Relaxed structures: P21/c MoO2(10-1) on P-3m1 PtSe2(0001)

4 cells of MoO2(10-1) on 9 of PtSe2(0001), with [1-21] along [11-20]; the film is strained by +0.5% and −0.4% in the plane and −0.1% along its normal. The learned potential PET-MAD placed the film on the substrate, for up to three pairs of terminations. DFT then relaxed up to 6 Å on each side of the interface, with the rest of the substrate held and the rest of the film rigid, and the same atoms of each slab alone.

The interface (40 Mo, 80 O, 27 Pt and 54 Se atoms), relaxed in r2SCAN+rVV10:
201
Lattice="11.1908 0 0 -5.5954 9.6915 0 0 0 43.2" pbc="T T F"
Se 1.87 1.076 7.423
Se 5.601 1.076 7.423
Se 9.331 1.076 7.423
Se 0.005 4.306 7.423
Se 3.736 4.306 7.423
Se 7.466 4.306 7.423
Se -1.86 7.537 7.423
Se 1.871 7.537 7.423
Se 5.601 7.537 7.423
Pt -1.86 3.229 8.728
Pt 1.87 3.229 8.728
Pt 5.601 3.229 8.728
Pt -3.725 6.46 8.728
Pt 0.005 6.46 8.728
Pt 3.736 6.46 8.728
Pt -5.59 9.691 8.728
Pt -1.86 9.691 8.728
Pt 1.87 9.691 8.728
Se 0.003 2.152 10.014
Se 3.733 2.152 10.014
Se 7.463 2.152 10.014
Se -1.863 5.383 10.014
Se 1.868 5.383 10.014
Se 5.598 5.383 10.014
Se -3.728 8.614 10.014
Se 0.003 8.614 10.014
Se 3.733 8.614 10.014
Se 1.865 1.077 12.714
Se 5.595 1.077 12.714
Se 9.326 1.077 12.714
Se 0 4.307 12.714
Se 3.73 4.307 12.714
Se 7.461 4.307 12.714
Se -1.865 7.538 12.714
Se 1.865 7.538 12.714
Se 5.595 7.538 12.714
Pt 0 0 14.017
Pt 3.73 0 14.017
Pt 7.461 0 14.017
Pt -1.865 3.231 14.017
Pt 1.865 3.231 14.017
Pt 5.595 3.231 14.017
Pt -3.73 6.461 14.017
Pt 0 6.461 14.017
Pt 3.73 6.461 14.017
Se 0 2.154 15.32
Se 3.73 2.154 15.32
Se 7.461 2.154 15.32
Se -1.865 5.384 15.32
Se 1.865 5.384 15.32
Se 5.595 5.384 15.32
Se -3.73 8.615 15.32
Se 0 8.615 15.32
Se 3.73 8.615 15.32
Se 1.82 1.077 18.017
Se 5.587 1.086 18.037
Se -0.038 4.29 18.004
Se 3.712 4.326 18.044
Se -1.92 7.543 18.002
Se 1.861 7.556 18.038
Se 9.295 1.071 18.061
Se 7.422 4.312 18.055
Se 5.564 7.542 18.067
Pt 3.702 0.004 19.293
Pt 11.165 0.006 19.347
Pt 1.831 3.235 19.302
Pt 5.565 3.235 19.343
Pt 9.295 3.233 19.33
Pt -0.033 6.466 19.265
Pt 7.43 6.466 19.342
Pt 7.429 0.003 19.354
Pt 3.702 6.467 19.356
Se 3.685 2.147 20.63
Se -0.017 2.172 20.629
Se -1.871 5.393 20.612
Se 1.793 5.391 20.593
Se -3.73 8.639 20.628
Se -0.055 8.593 20.598
Se 7.422 2.166 20.663
Se 5.569 5.377 20.672
Se 3.707 8.621 20.686
O 5.292 0.343 23.294
O 9.416 2.614 23.285
O 6.53 7.384 23.303
O 2.695 5.228 23.381
O 1.216 7.761 23.357
O 0.345 0.753 23.724
O 4.578 3.253 23.753
O -2.414 5.624 23.771
Mo 4.659 1.522 24.528
Mo 8.817 3.882 24.518
Mo 6.009 8.72 24.506
Mo 1.736 6.428 24.664
Mo 7.389 6.49 24.743
Mo 0.382 8.828 24.743
Mo 10.197 1.661 24.752
Mo 3.208 4.154 24.784
O 2.912 2.228 25.374
O 7.134 4.644 25.46
O 1.408 4.688 25.532
O 0.073 7.053 25.532
O -1.331 9.484 25.543
O 4.362 9.509 25.474
O 8.484 2.232 25.652
O 5.683 7.11 25.685
O 5.693 2.194 25.95
O 2.943 7.118 25.889
O -4.094 9.451 25.924
O 0.169 2.351 26.048
O -1.332 4.579 25.979
O 1.598 9.575 25.995
O 4.36 4.784 26.097
O -2.66 7.19 26.084
Mo 1.843 1.444 26.964
Mo 6.036 3.873 27.012
Mo -0.995 6.274 27.021
Mo 3.243 8.751 27.009
Mo 7.235 1.719 27.111
Mo 0.211 4.134 27.121
Mo 4.451 6.609 27.132
Mo -2.566 8.986 27.092
O 1.906 3.28 27.942
O 8.889 0.863 27.994
O 6.106 5.698 27.991
O -0.91 8.112 27.98
O 3.365 0.984 28.128
O 7.559 3.392 28.155
O 0.55 5.811 28.159
O 4.754 8.258 28.179
O 0.586 0.933 28.343
O 1.974 8.198 28.341
O 4.781 3.355 28.361
O -2.233 5.772 28.366
O 6.05 0.939 28.499
O -0.95 3.374 28.522
O 3.241 5.793 28.487
O -3.742 8.225 28.513
Mo 10.156 1.484 29.384
Mo 3.162 3.907 29.384
Mo 7.359 6.33 29.384
Mo 0.364 8.753 29.384
Mo 4.471 1.809 29.551
Mo 8.668 4.232 29.551
Mo 1.673 6.655 29.551
Mo 5.87 9.078 29.551
O 8.606 2.36 30.454
O 1.612 4.782 30.454
O 5.808 7.205 30.454
O -1.186 9.628 30.454
O 2.896 2.375 30.618
O 7.093 4.798 30.618
O 0.098 7.221 30.618
O 4.295 9.644 30.618
O 0.105 2.314 30.768
O 4.302 4.737 30.768
O -2.692 7.16 30.768
O 1.504 9.582 30.768
O 1.555 0.021 30.936
O 5.752 2.444 30.936
O -1.242 4.867 30.936
O 2.954 7.29 30.936
Mo 7.407 1.565 31.804
Mo 0.413 3.988 31.804
Mo 4.609 6.41 31.804
Mo -2.385 8.833 31.804
Mo 1.61 1.813 31.93
Mo 5.807 4.236 31.93
Mo -1.188 6.659 31.93
Mo 3.009 9.082 31.93
O 3.27 0.921 32.912
O 7.467 3.344 32.912
O 0.473 5.767 32.912
O 4.669 8.19 32.912
O 8.89 1.054 33.038
O 1.895 3.477 33.038
O 6.092 5.899 33.038
O -0.902 8.322 33.038
O 6.16 1.025 33.275
O -0.835 3.448 33.275
O 3.362 5.871 33.275
O -3.632 8.294 33.275
O 0.504 1.042 33.446
O 4.701 3.465 33.446
O -2.294 5.888 33.446
O 1.903 8.311 33.446
Mo 4.461 1.598 34.19
Mo 8.658 4.021 34.19
Mo 1.663 6.444 34.19
Mo 5.86 8.867 34.19
Mo 10.003 1.807 34.339
Mo 3.009 4.23 34.339
Mo 7.205 6.653 34.339
Mo 0.211 9.076 34.339
O 10.273 0.176 35.324
O 3.279 2.599 35.324
O 7.476 5.022 35.324
O 0.481 7.445 35.324
O 5.099 0.548 35.655
O 9.295 2.971 35.655
O 2.301 5.394 35.655
O 6.498 7.816 35.655

The strained slab of P21/c MoO2(10-1) alone (40 Mo and 80 O atoms), relaxed in r2SCAN+rVV10:
120
Lattice="11.1908 0 0 -5.5954 9.6915 0 0 0 25.6" pbc="T T F"
O 5.08 0.189 6.633
O 9.277 2.613 6.632
O 2.283 5.036 6.632
O 6.478 7.458 6.633
O 0.251 0.774 7.067
O 4.446 3.196 7.066
O -2.549 5.618 7.065
O 1.648 8.041 7.065
Mo 4.52 1.48 7.862
Mo 8.717 3.902 7.862
Mo 1.722 6.325 7.862
Mo 5.919 8.749 7.862
Mo 10.087 1.67 8.086
Mo 3.093 4.092 8.086
Mo 7.29 6.515 8.086
Mo 0.296 8.938 8.086
O 2.844 2.242 8.795
O 7.041 4.665 8.795
O 0.046 7.088 8.795
O 4.243 9.511 8.794
O 8.382 2.266 9.002
O 1.388 4.689 9.002
O 5.584 7.113 9.002
O -1.41 9.535 9.002
O 5.6 2.2 9.27
O -1.395 4.623 9.27
O 2.802 7.046 9.271
O -4.192 9.468 9.271
O 0.07 2.367 9.382
O 4.267 4.789 9.382
O -2.728 7.212 9.383
O 1.469 9.635 9.383
Mo 1.72 1.461 10.329
Mo 5.917 3.884 10.329
Mo -1.077 6.307 10.329
Mo 3.119 8.73 10.329
Mo 7.12 1.736 10.45
Mo 0.126 4.159 10.45
Mo 4.323 6.582 10.45
Mo -2.672 9.005 10.45
O 8.781 0.852 11.317
O 1.786 3.275 11.317
O 5.983 5.698 11.318
O -1.011 8.121 11.318
O 3.237 0.986 11.496
O 7.434 3.409 11.496
O 0.44 5.832 11.496
O 4.636 8.255 11.497
O 0.464 0.932 11.678
O 4.66 3.355 11.678
O -2.334 5.778 11.678
O 1.862 8.201 11.678
O 5.934 0.949 11.844
O -1.061 3.372 11.843
O 3.136 5.795 11.844
O -3.858 8.218 11.844
Mo 10.047 1.489 12.716
Mo 3.053 3.912 12.716
Mo 7.249 6.334 12.716
Mo 0.255 8.757 12.716
Mo 4.362 1.813 12.882
Mo 8.558 4.236 12.882
Mo 1.564 6.659 12.882
Mo 5.76 9.082 12.882
O 8.497 2.364 13.786
O 1.502 4.787 13.786
O 5.699 7.21 13.786
O -1.295 9.633 13.786
O 2.787 2.38 13.95
O 6.983 4.803 13.95
O -0.011 7.226 13.95
O 4.185 9.649 13.95
O -0.004 2.318 14.1
O 4.193 4.741 14.1
O -2.802 7.164 14.1
O 1.395 9.587 14.1
O 1.446 0.026 14.268
O 5.643 2.449 14.268
O -1.352 4.872 14.268
O 2.845 7.294 14.268
Mo 7.298 1.569 15.136
Mo 0.303 3.992 15.136
Mo 4.5 6.415 15.136
Mo -2.494 8.838 15.136
Mo 1.501 1.818 15.262
Mo 5.697 4.241 15.262
Mo -1.297 6.664 15.262
Mo 2.899 9.087 15.262
O 3.161 0.926 16.244
O 7.357 3.349 16.244
O 0.363 5.772 16.244
O 4.56 8.194 16.244
O 8.78 1.058 16.369
O 1.786 3.481 16.369
O 5.983 5.904 16.369
O -1.012 8.327 16.369
O 6.05 1.03 16.607
O -0.944 3.453 16.607
O 3.253 5.876 16.607
O -3.742 8.299 16.607
O 0.395 1.047 16.777
O 4.591 3.469 16.777
O -2.403 5.892 16.777
O 1.793 8.315 16.777
Mo 4.352 1.603 17.521
Mo 8.548 4.025 17.521
Mo 1.554 6.448 17.521
Mo 5.751 8.871 17.521
Mo 9.894 1.812 17.671
Mo 2.899 4.234 17.671
Mo 7.096 6.657 17.671
Mo 0.102 9.08 17.671
O 10.164 0.181 18.656
O 3.17 2.604 18.656
O 7.366 5.027 18.656
O 0.372 7.45 18.656
O 4.989 0.552 18.987
O 9.186 2.975 18.987
O 2.192 5.398 18.987
O 6.388 7.821 18.987
